Relaxed structures from a DFT study of Au substituting for Si at the Σ5 (310)[001] symmetric tilt grain boundary in diamond-cubic Si

They can include metastable forms and reference structures, such as a clean host or a free molecule. Learned potentials proposed many of the starting structures, and made any amorphous part.

A periodic cell (AuSi143, net moment 1 μB), relaxed in r2SCAN:
144
Lattice="5.4442 8.6081 0 -5.4442 8.6081 0 0 0 31.271" pbc="T T T"
Si -0.728 3.439 0.375
Si -0.731 12.041 0.378
Si -2.536 10.491 0.903
Si 2.91 10.5 0.893
Si -1.74 5.479 0.978
Si -1.738 14.085 0.981
Si -0.317 7.257 1.685
Si -0.311 15.863 1.684
Si 1.069 3.035 1.881
Si 1.067 11.641 1.881
Si 3.825 9.051 2.531
Si -1.624 9.045 2.553
Si 2.342 4.787 2.733
Si 2.342 13.393 2.731
Si 1.019 6.534 3.496
Si 1.023 15.14 3.501
Si -0.26 2.092 3.558
Si -0.264 10.702 3.562
Si -3.016 8.23 4.317
Si 2.428 8.241 4.279
Si -1.659 3.855 4.351
Si -1.663 12.466 4.359
Si -0.325 5.615 5.197
Si -0.322 14.223 5.201
Si -4.358 9.904 5.284
Si 1.091 9.899 5.275
Si 3.761 7.351 6.019
Si -1.677 7.332 6.069
Si -3.013 11.646 6.105
Si 2.437 11.64 6.093
Si 1.044 4.768 6.917
Si 1.063 13.368 6.912
Si -0.294 9.03 6.963
Si 5.137 9.025 6.961
Si 2.4 6.505 7.74
Si -3.033 6.464 7.809
Si -1.64 10.774 7.803
Si 3.783 10.767 7.809
Si -0.303 3.895 8.645
Si -0.292 12.522 8.636
Si -4.391 8.173 8.685
Si 1.048 8.175 8.699
Si -1.666 14.269 9.436
Si -3.013 9.899 9.499
Si 2.42 9.911 9.536
Si -1.699 5.573 9.557
Si 1.118 3.06 10.319
Si -0.311 7.272 10.408
Si 1.033 11.643 10.373
Si -0.318 15.937 10.405
Si 2.524 4.758 11.165
Si -1.707 8.998 11.24
Si 3.808 9.097 11.265
Si 2.403 13.308 11.334
Si -0.345 10.748 12.046
Si -0.208 2.245 12.066
Si 1.076 6.379 12.105
Si 0.958 14.985 12.152
Si -3.12 8.123 12.926
Si 2.357 8.162 12.879
Si -1.61 3.875 13.066
Au -1.774 12.474 13.09
Si -4.312 9.947 13.779
Si 1.04 9.889 13.75
Si -0.27 5.637 13.927
Si -0.393 14.305 13.993
Si -1.718 7.392 14.648
Si 3.694 7.505 14.674
Si 2.9 11.052 14.72
Si -2.393 10.974 14.879
Si -0.675 9.386 15.319
Si 4.733 9.541 15.257
Si 0.759 5.149 16.019
Si 0.707 13.788 16.03
Si -2.899 6.708 16.55
Si 2.537 6.735 16.561
Si 1.73 11.745 16.625
Si 1.761 3.104 16.677
Si 0.305 1.355 17.36
Si 0.346 9.942 17.37
Si -1.048 5.561 17.525
Si -1.076 14.186 17.543
Si -3.819 8.168 18.194
Si 1.639 8.16 18.233
Si -2.344 3.824 18.379
Si -2.339 12.438 18.42
Si -1.033 2.075 19.166
Si 0.261 6.508 19.22
Si -1.013 10.683 19.163
Si 0.264 15.126 19.215
Si 1.659 4.754 20.033
Si -2.432 8.989 19.961
Si 3.019 8.983 19.988
Si 1.662 13.361 20.008
Si 0.315 2.995 20.865
Si -1.096 7.316 20.932
Si 4.362 7.315 20.943
Si 0.327 11.604 20.863
Si -3.767 9.885 21.717
Si 1.678 9.885 21.729
Si -2.439 5.577 21.757
Si 3.01 5.581 21.769
Si -1.059 3.85 22.578
Si -5.146 8.194 22.622
Si 0.289 8.193 22.616
Si -1.053 12.457 22.577
Si -3.803 6.448 23.462
Si 1.638 6.453 23.465
Si -2.412 10.754 23.458
Si 3.032 10.755 23.466
Si 0.291 4.707 24.304
Si -1.059 9.05 24.344
Si 4.389 9.051 24.346
Si 0.292 13.313 24.305
Si 1.677 3.014 25.198
Si -2.438 7.322 25.163
Si 3.005 7.325 25.164
Si 1.676 11.622 25.203
Si -1.094 5.582 25.986
Si -1.096 14.191 25.984
Si 0.32 1.297 26.06
Si 0.317 9.904 26.059
Si -3.787 8.148 26.906
Si 1.658 8.15 26.906
Si -2.434 3.913 26.955
Si -2.435 12.521 26.951
Si 0.258 6.387 27.701
Si 0.256 14.995 27.7
Si -1.023 2.219 27.76
Si -1.025 10.826 27.758
Si -2.347 9.081 28.528
Si 3.098 9.082 28.528
Si 1.62 4.733 28.712
Si 1.617 13.341 28.712
Si -1.07 7.331 29.378
Si 4.373 7.331 29.379
Si 0.311 2.946 29.574
Si 0.307 11.554 29.573
Si -3.708 9.777 30.281
Si 1.734 9.779 30.278
Si -2.914 6.184 30.356
Si 2.531 6.184 30.359
Si -4.717 7.735 30.88
Si 0.726 7.737 30.882

A periodic cell (AuSi143, net moment 1 μB), relaxed in r2SCAN:
144
Lattice="5.4442 8.6081 0 -5.4442 8.6081 0 0 0 31.271" pbc="T T T"
Si -0.729 3.424 0.381
Si -0.728 12.027 0.383
Si -2.531 10.475 0.904
Si 2.914 10.476 0.902
Si -1.74 5.463 0.981
Si -1.736 14.07 0.981
Si -0.308 7.234 1.685
Si -0.309 15.843 1.688
Si 1.072 3.018 1.879
Si 1.071 11.619 1.885
Si -1.615 9.02 2.546
Si 3.826 9.022 2.544
Si 2.351 4.762 2.735
Si 2.346 13.369 2.733
Si 1.025 6.505 3.497
Si 1.026 15.113 3.502
Si -0.255 2.069 3.55
Si -0.253 10.669 3.562
Si -3.003 8.196 4.303
Si 2.436 8.198 4.302
Si -1.657 3.824 4.352
Si -1.651 12.432 4.356
Si -0.316 5.578 5.194
Si -0.31 14.185 5.204
Si -4.341 9.871 5.257
Si 1.099 9.864 5.281
Si 3.769 7.293 6.049
Si -1.668 7.296 6.056
Si -2.998 11.602 6.097
Si 2.447 11.602 6.1
Si 1.058 4.719 6.904
Si 5.161 8.987 6.923
Si 1.068 13.33 6.919
Si -0.285 8.984 6.964
Si -3.012 6.424 7.8
Si 2.407 6.426 7.783
Si -1.632 10.729 7.804
Si 3.819 10.715 7.791
Si -0.276 3.846 8.633
Si -4.373 8.144 8.64
Si -0.285 12.472 8.644
Si 1.058 8.121 8.696
Si -1.656 5.534 9.533
Si -2.998 9.848 9.507
Si 2.456 9.845 9.498
Si -1.681 14.171 9.514
Si 1.108 2.991 10.328
Si 1.102 11.57 10.313
Si -0.333 15.92 10.326
Si -0.29 7.229 10.423
Si -1.688 8.944 11.245
Si 2.472 4.655 11.29
Si 3.801 9.046 11.26
Si 2.419 13.271 11.277
Si -0.229 10.667 12.002
Si 0.949 14.948 11.992
Si -0.262 2.224 12.052
Si 1.08 6.355 12.151
Si -3.185 8.08 12.906
Si 2.44 8.081 12.936
Si -1.486 12.385 12.937
Si -1.632 3.889 13.059
Si 1.103 9.827 13.748
Si -4.372 9.921 13.742
Si -0.313 5.67 13.945
Au -0.304 14.25 13.942
Si -1.776 7.432 14.649
Si -2.477 11.068 14.69
Si 2.87 11.097 14.728
Si 3.82 7.538 14.772
Si -0.723 9.471 15.244
Si 4.718 9.621 15.291
Si 0.738 5.228 16.031
Si 0.634 13.847 16.156
Si 1.782 3.192 16.606
Si -2.931 6.749 16.576
Si 2.539 6.799 16.595
Si 1.684 11.795 16.635
Si 0.288 9.989 17.338
Si 0.338 1.44 17.352
Si -1.069 5.612 17.538
Si -1.119 14.253 17.65
Si -3.835 8.225 18.21
Si 1.594 8.221 18.233
Si -2.361 3.864 18.38
Si -2.365 12.467 18.419
Si -1.028 2.129 19.161
Si 0.242 6.551 19.231
Si -1.035 10.719 19.163
Si 0.256 15.194 19.269
Si 1.632 4.787 20.031
Si -2.447 9.029 19.976
Si 3.006 9.037 19.974
Si 1.65 13.404 20.016
Si 0.298 3.034 20.88
Si -1.114 7.352 20.944
Si 0.311 11.643 20.861
Si 4.336 7.374 20.971
Si -3.783 9.922 21.73
Si 1.668 9.927 21.726
Si -2.452 5.609 21.769
Si 2.996 5.613 21.764
Si -1.075 3.881 22.593
Si -5.163 8.235 22.645
Si 0.283 8.227 22.618
Si -1.067 12.489 22.577
Si -3.821 6.478 23.469
Si 1.625 6.478 23.465
Si -2.421 10.784 23.465
Si 3.018 10.783 23.474
Si 0.282 4.732 24.313
Si -1.067 9.076 24.347
Si 0.28 13.338 24.309
Si 4.374 9.082 24.365
Si 1.667 3.036 25.207
Si -2.447 7.344 25.165
Si 2.995 7.344 25.167
Si 1.662 11.644 25.21
Si -1.106 5.602 25.992
Si -1.107 14.209 25.989
Si 0.312 1.318 26.072
Si 0.309 9.921 26.065
Si -3.795 8.163 26.909
Si 1.647 8.162 26.91
Si -2.442 3.927 26.959
Si -2.441 12.534 26.959
Si 0.251 6.396 27.707
Si 0.252 15.005 27.703
Si -1.032 2.232 27.769
Si -1.033 10.836 27.766
Si -2.35 9.086 28.532
Si 3.094 9.086 28.53
Si 1.611 4.739 28.717
Si 1.61 13.348 28.716
Si -1.075 7.335 29.386
Si 4.369 7.335 29.384
Si 0.307 2.948 29.579
Si 0.307 11.554 29.578
Si -3.713 9.775 30.283
Si 1.733 9.775 30.282
Si -2.915 6.183 30.362
Si 2.531 6.182 30.362
Si -4.719 7.733 30.886
Si 0.727 7.732 30.885

A periodic cell (AuSi143, net moment 1 μB), relaxed in r2SCAN:
144
Lattice="5.4442 8.6081 0 -5.4442 8.6081 0 0 0 31.271" pbc="T T T"
Si -0.721 3.415 0.389
Si -0.72 12.023 0.392
Si -2.522 10.466 0.91
Si 2.923 10.465 0.908
Si -1.734 5.454 0.988
Si -1.733 14.065 0.984
Si -0.299 7.224 1.695
Si -0.299 15.833 1.697
Si 1.08 3.004 1.891
Si 1.082 11.609 1.892
Si -1.607 9.009 2.555
Si 3.835 9.009 2.557
Si 2.362 4.749 2.743
Si 2.362 13.354 2.749
Si 1.036 6.49 3.511
Si 1.038 15.098 3.512
Si -0.241 2.05 3.569
Si -0.237 10.654 3.57
Si -2.989 8.18 4.318
Si 2.452 8.178 4.319
Si -1.641 3.805 4.376
Si -1.634 12.416 4.361
Si -0.295 5.558 5.217
Si -0.292 14.165 5.218
Si -4.329 9.848 5.282
Si 1.114 9.845 5.292
Si -1.653 7.277 6.073
Si 3.788 7.271 6.07
Si -2.974 11.581 6.103
Si 2.464 11.574 6.127
Si 1.09 4.693 6.923
Si 1.085 13.307 6.937
Si -0.264 8.962 6.978
Si 5.181 8.957 6.96
Si -2.993 6.4 7.816
Si 2.441 6.397 7.814
Si -1.614 10.707 7.814
Si 3.836 10.684 7.829
Si -0.245 3.814 8.648
Si -4.361 8.103 8.688
Si 1.086 8.097 8.709
Si -0.262 12.443 8.665
Si -1.613 5.508 9.532
Si -2.978 9.822 9.514
Si 2.472 9.808 9.548
Si -1.651 14.138 9.556
Si 1.129 11.556 10.344
Si 1.116 2.943 10.355
Si -0.272 7.225 10.427
Si -0.284 15.856 10.406
Si -1.641 8.965 11.25
Si 2.47 4.608 11.307
Si 3.831 8.983 11.318
Si 2.493 13.235 11.268
Si -0.212 10.681 12.037
Si -0.244 2.17 12.093
Si 1.097 14.926 12.057
Si 1.078 6.306 12.156
Si -3.113 8.105 12.89
Si 2.422 8.014 12.973
Si -1.568 12.338 13.019
Si -1.614 3.841 13.071
Si -4.404 9.833 13.801
Si 1.111 9.797 13.776
Si -0.248 14.113 13.768
Si -0.326 5.646 13.94
Si -1.738 7.44 14.634
Si -2.538 11.009 14.729
Si 2.886 11.054 14.74
Au 3.897 7.294 14.762
Si -0.727 9.475 15.264
Si 4.664 9.549 15.349
Si 0.698 13.855 15.935
Si 0.685 5.249 16.032
Si -2.949 6.791 16.521
Si 1.742 3.224 16.601
Si 2.395 6.897 16.592
Si 1.69 11.803 16.614
Si 0.264 10.034 17.345
Si 0.302 1.483 17.352
Si -1.112 14.347 17.442
Si -1.12 5.643 17.528
Si -3.844 8.272 18.169
Si 1.542 8.272 18.279
Si -2.371 12.577 18.341
Si -2.396 3.893 18.373
Si -1.066 10.81 19.135
Si -1.054 2.166 19.16
Si 0.19 6.587 19.229
Si 0.224 15.228 19.164
Si -2.466 9.09 19.94
Si 1.622 4.839 19.994
Si 2.985 9.077 19.983
Si 1.608 13.449 19.985
Si 0.287 11.687 20.848
Si 0.289 3.079 20.857
Si -1.149 7.408 20.936
Si 4.323 7.386 20.912
Si 2.978 5.646 21.741
Si -2.488 5.656 21.743
Si -3.803 9.956 21.706
Si 1.644 9.969 21.722
Si -1.093 3.929 22.565
Si -5.18 8.253 22.601
Si 0.263 8.262 22.609
Si -1.09 12.521 22.568
Si 1.611 6.511 23.448
Si -2.439 10.808 23.449
Si -3.843 6.506 23.458
Si 3.007 10.822 23.458
Si 0.267 4.762 24.296
Si -1.084 9.103 24.342
Si 4.36 9.104 24.333
Si 0.262 13.363 24.302
Si 1.65 3.06 25.191
Si -2.46 7.365 25.155
Si 2.984 7.368 25.152
Si 1.652 11.671 25.202
Si -1.116 5.624 25.985
Si -1.121 14.231 25.985
Si 0.3 1.333 26.051
Si 0.3 9.943 26.058
Si -3.805 8.18 26.902
Si 1.64 8.18 26.902
Si -2.452 12.549 26.95
Si -2.448 3.944 26.955
Si 0.246 6.411 27.702
Si 0.245 15.019 27.701
Si -1.038 2.242 27.761
Si -1.04 10.852 27.764
Si -2.354 9.095 28.528
Si 3.091 9.095 28.526
Si 1.605 4.75 28.712
Si 1.606 13.36 28.715
Si -1.078 7.345 29.387
Si 4.367 7.346 29.386
Si 0.307 2.951 29.577
Si 0.307 11.561 29.579
Si -3.71 9.779 30.286
Si 1.734 9.779 30.285
Si -2.913 6.186 30.368
Si 2.533 6.185 30.364
Si -4.718 7.736 30.891
Si 0.727 7.734 30.89

A periodic cell (AuSi143, net moment 1 μB), relaxed in r2SCAN:
144
Lattice="5.4442 8.6081 0 -5.4442 8.6081 0 0 0 31.271" pbc="T T T"
Si -0.737 3.413 0.387
Si -0.737 12.019 0.388
Si -2.545 10.468 0.914
Si 2.904 10.467 0.912
Si -1.753 5.453 0.988
Si -1.748 14.061 0.99
Si -0.328 7.229 1.691
Si -0.319 15.831 1.709
Si 1.057 3.007 1.896
Si 1.058 11.611 1.895
Si -1.637 9.014 2.562
Si 3.815 9.016 2.562
Si 2.334 4.759 2.745
Si 2.332 13.364 2.748
Si 1.001 6.5 3.505
Si 1.006 15.098 3.54
Si -0.271 2.065 3.579
Si -0.275 10.669 3.573
Si -3.028 8.195 4.329
Si 2.409 8.193 4.31
Si -1.677 3.825 4.377
Si -1.676 12.43 4.373
Si -0.333 5.581 5.217
Si -4.366 9.869 5.301
Si 1.075 9.863 5.291
Si -0.339 14.169 5.254
Si -1.693 7.294 6.081
Si 3.728 7.289 6.064
Si -3.014 11.611 6.127
Si 2.413 11.604 6.123
Si 1.039 4.73 6.936
Si -0.307 8.991 6.978
Si 5.103 8.98 6.952
Si 1.033 13.306 6.994
Si -3.053 6.429 7.823
Si 2.394 6.434 7.825
Si -1.652 10.731 7.836
Si 3.782 10.738 7.819
Si -0.32 3.879 8.659
Si -4.439 8.128 8.662
Si 1.034 8.141 8.714
Si -0.302 12.431 8.776
Si -3.093 9.863 9.47
Si 2.435 9.853 9.544
Si -1.692 5.572 9.559
Si -1.689 14.181 9.569
Si 1.078 3.029 10.335
Si -0.378 7.327 10.413
Si -0.311 15.886 10.412
Si 1.147 11.573 10.484
Si -1.804 9.031 11.198
Si 2.384 4.733 11.304
Si 3.83 9.053 11.252
Si 2.457 13.294 11.357
Si -0.247 2.224 12.062
Si 1.001 6.459 12.108
Au -0.385 10.737 12.136
Si 0.996 14.957 12.134
Si -3.139 8.099 12.872
Si 2.384 8.169 12.873
Si -1.561 3.905 13.094
Si -1.74 12.598 13.111
Si -4.361 9.878 13.728
Si 1.266 10.017 13.707
Si -0.275 5.709 13.941
Si -0.341 14.289 13.951
Si -1.705 7.496 14.603
Si 3.724 7.491 14.655
Si -2.552 11.068 14.683
Si 3.036 11.087 14.792
Si -0.672 9.568 15.114
Si 4.778 9.504 15.276
Si 0.755 5.206 16.015
Si 0.753 13.832 16.001
Si -2.871 6.787 16.519
Si 2.556 6.757 16.542
Si 1.755 3.155 16.616
Si 1.771 11.799 16.619
Si 0.34 10.008 17.257
Si 0.345 1.379 17.351
Si -1.052 5.613 17.512
Si -1.042 14.219 17.517
Si -3.797 8.196 18.199
Si 1.628 8.214 18.168
Si -2.326 3.87 18.383
Si -2.324 12.466 18.362
Si -1.013 2.111 19.145
Si -1.002 10.706 19.102
Si 0.273 6.556 19.192
Si 0.277 15.153 19.204
Si -2.408 9.02 19.949
Si 3.015 9.023 19.943
Si 1.671 4.785 19.987
Si 1.671 13.39 20.007
Si 0.332 3.028 20.844
Si 0.329 11.622 20.827
Si -1.079 7.343 20.92
Si 4.356 7.348 20.913
Si 3.014 5.602 21.739
Si -3.755 9.913 21.7
Si 1.683 9.908 21.704
Si -2.427 5.604 21.75
Si -1.051 12.473 22.549
Si -1.048 3.871 22.564
Si -5.145 8.219 22.598
Si 0.301 8.213 22.606
Si -3.803 6.47 23.448
Si 1.645 6.465 23.448
Si -2.406 10.772 23.448
Si 3.037 10.773 23.447
Si 0.297 4.72 24.296
Si -1.053 9.064 24.335
Si 4.392 9.065 24.332
Si 0.295 13.326 24.286
Si 1.68 3.024 25.192
Si -2.438 7.335 25.155
Si 3.011 7.333 25.152
Si 1.678 11.632 25.19
Si -1.095 5.59 25.978
Si -1.094 14.195 25.975
Si 0.32 1.304 26.053
Si 0.321 9.912 26.054
Si -2.435 3.916 26.948
Si -3.788 8.152 26.902
Si 1.659 8.151 26.899
Si -2.433 12.524 26.95
Si 0.257 6.388 27.698
Si 0.256 14.995 27.698
Si -1.026 2.217 27.758
Si -1.026 10.824 27.759
Si -2.35 9.077 28.531
Si 3.097 9.076 28.53
Si 1.614 4.728 28.712
Si 1.613 13.335 28.71
Si -1.076 7.323 29.38
Si 4.37 7.322 29.384
Si 0.305 2.937 29.579
Si 0.306 11.545 29.579
Si -3.716 9.762 30.287
Si 1.731 9.764 30.285
Si -2.917 6.17 30.361
Si 2.528 6.172 30.364
Si -4.723 7.717 30.897
Si 0.72 7.722 30.888

A periodic cell (AuSi143, net moment 1 μB), relaxed in r2SCAN:
144
Lattice="5.4442 8.6081 0 -5.4442 8.6081 0 0 0 31.271" pbc="T T T"
Si -0.717 3.445 0.382
Si -0.718 12.053 0.38
Si -2.521 10.501 0.905
Si 2.922 10.502 0.905
Si -1.726 5.489 0.982
Si -1.726 14.096 0.983
Si -0.298 7.267 1.691
Si -0.298 15.874 1.691
Si 1.089 3.05 1.884
Si 1.085 11.66 1.883
Si -1.597 9.062 2.558
Si 3.846 9.061 2.555
Si 2.365 4.8 2.743
Si 2.363 13.408 2.74
Si 1.047 6.554 3.506
Si 1.045 15.159 3.507
Si -0.233 2.108 3.564
Si -0.236 10.723 3.567
Si -2.987 8.246 4.319
Si 2.457 8.252 4.319
Si -1.626 3.878 4.357
Si -1.632 12.487 4.369
Si -0.29 5.635 5.21
Si -0.291 14.247 5.217
Si -4.322 9.923 5.285
Si 1.127 9.936 5.285
Si -1.641 7.358 6.072
Si 3.794 7.359 6.076
Si -2.98 11.665 6.113
Si 2.482 11.675 6.108
Si 1.087 4.79 6.93
Si 1.108 13.409 6.925
Si -0.262 0.448 6.97
Si -0.262 9.058 6.962
Si -2.987 6.515 7.827
Si 2.442 6.492 7.817
Si -1.606 10.804 7.817
Si 3.848 10.809 7.817
Si -0.235 12.532 8.639
Si -0.257 3.955 8.67
Si -4.339 8.235 8.7
Si 1.083 8.202 8.696
Si 2.475 9.924 9.504
Si -2.987 9.989 9.537
Si -1.598 14.24 9.525
Si -1.643 5.631 9.587
Si 1.12 11.648 10.339
Si 1.135 3.166 10.389
Si -0.305 7.394 10.402
Si -0.256 15.952 10.394
Si 3.869 9.12 11.22
Si 2.591 4.808 11.332
Si -1.672 9.093 11.266
Si 2.451 13.312 11.32
Si -0.23 10.808 12.049
Si -0.224 2.284 12.068
Si 1.036 15.003 12.118
Au 0.95 6.336 12.227
Si 2.463 8.094 12.783
Si -3.099 8.136 12.898
Si -1.69 3.817 13.109
Si -1.562 12.464 13.095
Si 1.022 9.731 13.697
Si -4.38 9.886 13.735
Si -0.267 14.245 13.95
Si -0.459 5.599 14.017
Si 3.715 7.378 14.631
Si -1.83 7.386 14.697
Si 2.855 10.902 14.693
Si -2.535 11.016 14.728
Si -0.763 9.409 15.247
Si 4.715 9.425 15.237
Si 0.658 5.134 16.041
Si 0.718 13.749 16.042
Si 2.487 6.687 16.513
Si 1.709 3.108 16.624
Si -2.966 6.71 16.604
Si 1.705 11.679 16.597
Si 0.285 1.327 17.329
Si 0.275 9.922 17.322
Si -1.109 14.16 17.515
Si -1.112 5.555 17.562
Si 1.594 8.14 18.181
Si -3.875 8.154 18.234
Si -2.385 3.784 18.364
Si -2.379 12.412 18.382
Si -1.051 2.054 19.145
Si -1.055 10.662 19.141
Si 0.233 6.499 19.222
Si 0.206 15.099 19.213
Si 2.98 8.966 19.949
Si 1.631 4.735 20.012
Si -2.465 8.976 19.97
Si 1.619 13.335 19.99
Si 0.286 11.583 20.848
Si 0.29 2.978 20.851
Si -1.119 7.308 20.934
Si 4.312 7.298 20.934
Si -2.468 5.56 21.736
Si -3.794 9.876 21.721
Si 1.651 9.87 21.707
Si 2.974 5.56 21.76
Si -1.083 3.838 22.565
Si 0.267 8.184 22.616
Si -1.081 12.443 22.57
Si 0.265 16.788 22.608
Si -3.827 6.437 23.446
Si 3.008 10.741 23.449
Si 1.613 6.439 23.461
Si -2.437 10.744 23.46
Si 0.266 4.695 24.298
Si -1.076 9.044 24.344
Si 4.368 9.042 24.339
Si 0.273 13.302 24.295
Si 1.659 3.009 25.199
Si -2.457 7.313 25.152
Si 2.988 7.315 25.158
Si 1.662 11.614 25.194
Si -1.11 5.577 25.982
Si -1.107 14.185 25.98
Si 0.303 1.29 26.054
Si 0.304 9.899 26.057
Si -2.446 3.906 26.949
Si -3.798 8.145 26.9
Si 1.647 8.146 26.904
Si -2.446 12.517 26.95
Si 0.249 6.383 27.698
Si 0.249 14.991 27.697
Si -1.03 2.216 27.76
Si -1.03 10.826 27.76
Si -2.352 9.079 28.523
Si 3.092 9.079 28.527
Si 1.615 4.734 28.713
Si 1.615 13.341 28.711
Si -1.072 7.333 29.378
Si 4.373 7.332 29.378
Si 0.309 2.945 29.575
Si 0.309 11.554 29.574
Si -3.702 9.781 30.284
Si 1.741 9.782 30.285
Si -2.911 6.184 30.359
Si 2.532 6.185 30.361
Si -4.714 7.739 30.88
Si 0.73 7.741 30.881

A periodic cell (AuSi143, net moment 1 μB), relaxed in r2SCAN:
144
Lattice="5.4442 8.6081 0 -5.4442 8.6081 0 0 0 31.271" pbc="T T T"
Si -0.717 3.44 0.383
Si -0.715 12.045 0.386
Si -2.522 10.496 0.909
Si 2.922 10.496 0.91
Si -1.727 5.483 0.985
Si -1.722 14.09 0.985
Si -0.298 7.262 1.692
Si -0.296 15.869 1.698
Si 1.086 3.046 1.888
Si 1.085 11.649 1.893
Si -1.599 9.056 2.562
Si 3.846 9.057 2.562
Si 2.368 4.794 2.744
Si 2.361 13.403 2.744
Si 1.05 6.547 3.504
Si 1.045 15.153 3.517
Si -0.238 2.108 3.572
Si -0.237 10.711 3.581
Si -2.985 8.242 4.326
Si 2.455 8.244 4.325
Si -1.635 3.876 4.369
Si -1.632 12.48 4.373
Si -0.285 5.631 5.208
Si -0.294 14.24 5.227
Si -4.324 9.919 5.288
Si 1.124 9.921 5.303
Si -1.629 7.354 6.072
Si 3.79 7.353 6.082
Si -2.979 11.659 6.118
Si 2.465 11.671 6.122
Si 1.087 4.787 6.93
Si -0.268 0.442 6.97
Si -0.252 9.046 6.998
Si 1.086 13.402 6.953
Si -2.977 6.501 7.813
Si 2.439 6.488 7.829
Si -1.601 10.802 7.822
Si 3.834 10.797 7.823
Si -0.26 3.941 8.662
Si -4.328 8.212 8.675
Si 1.097 8.19 8.738
Si -0.269 12.547 8.686
Si 2.496 9.912 9.547
Si -2.988 9.965 9.518
Si -1.645 5.618 9.573
Si -1.641 14.269 9.582
Si 1.165 3.155 10.35
Si 1.112 11.633 10.356
Si -0.234 15.965 10.383
Si -0.297 7.351 10.459
Si 3.969 9.15 11.225
Si -1.682 9.083 11.254
Si 2.449 13.308 11.309
Si 2.457 4.849 11.376
Si -0.171 2.306 12.029
Si -0.302 10.846 12.043
Si 1.041 14.999 12.109
Si 0.937 6.465 12.273
Au 2.427 8.251 12.821
Si -3.108 8.145 12.888
Si -1.66 3.813 13.07
Si -1.638 12.493 13.092
Si 0.879 9.815 13.746
Si -4.386 9.894 13.727
Si -0.261 14.22 13.93
Si -0.409 5.618 13.99
Si 3.773 7.352 14.649
Si 2.852 10.876 14.647
Si -1.806 7.422 14.672
Si -2.583 11.045 14.74
Si 4.723 9.411 15.226
Si -0.837 9.472 15.3
Si 0.687 5.166 16.033
Si 0.726 13.725 16.017
Si 2.512 6.7 16.513
Si 1.69 3.127 16.633
Si -2.957 6.695 16.564
Si 1.717 11.66 16.575
Si 0.281 1.334 17.319
Si 0.275 9.928 17.338
Si -1.104 5.559 17.536
Si -1.092 14.151 17.504
Si 1.597 8.139 18.18
Si -3.861 8.156 18.197
Si -2.369 3.778 18.338
Si -2.375 12.416 18.379
Si -1.045 2.052 19.141
Si 0.236 6.494 19.21
Si -1.051 10.668 19.151
Si 0.224 15.101 19.194
Si 2.983 8.967 19.946
Si 1.636 4.735 20.009
Si -2.461 8.972 19.954
Si 1.632 13.333 19.971
Si 0.296 2.975 20.847
Si 0.295 11.59 20.848
Si -1.116 7.305 20.923
Si 4.324 7.298 20.919
Si -2.462 5.555 21.726
Si -3.788 9.87 21.711
Si 1.655 9.871 21.704
Si 2.982 5.562 21.753
Si -1.077 3.835 22.56
Si 0.27 8.181 22.607
Si -1.074 12.445 22.568
Si 0.27 16.784 22.601
Si -3.822 6.432 23.439
Si 3.013 10.739 23.447
Si 1.619 6.439 23.454
Si -2.43 10.741 23.451
Si 0.272 4.693 24.292
Si -1.072 9.041 24.339
Si 4.373 9.038 24.334
Si 0.277 13.301 24.296
Si -2.454 7.309 25.147
Si 1.664 3.005 25.193
Si 2.991 7.313 25.156
Si 1.665 11.611 25.193
Si -1.106 5.574 25.978
Si -1.104 14.183 25.98
Si 0.307 1.286 26.05
Si 0.307 9.895 26.054
Si -2.442 3.903 26.948
Si -3.794 8.14 26.897
Si 1.651 8.142 26.903
Si -2.443 12.512 26.948
Si 0.251 6.379 27.696
Si 0.252 14.988 27.698
Si -1.026 2.212 27.758
Si -1.028 10.821 27.76
Si -2.351 9.075 28.523
Si 3.095 9.076 28.527
Si 1.617 4.729 28.712
Si 1.617 13.336 28.712
Si -1.07 7.328 29.377
Si 4.375 7.328 29.38
Si 0.311 2.941 29.575
Si 0.311 11.549 29.577
Si -3.701 9.776 30.285
Si 1.744 9.777 30.287
Si -2.91 6.18 30.36
Si 2.535 6.179 30.361
Si -4.712 7.734 30.884
Si 0.731 7.735 30.881
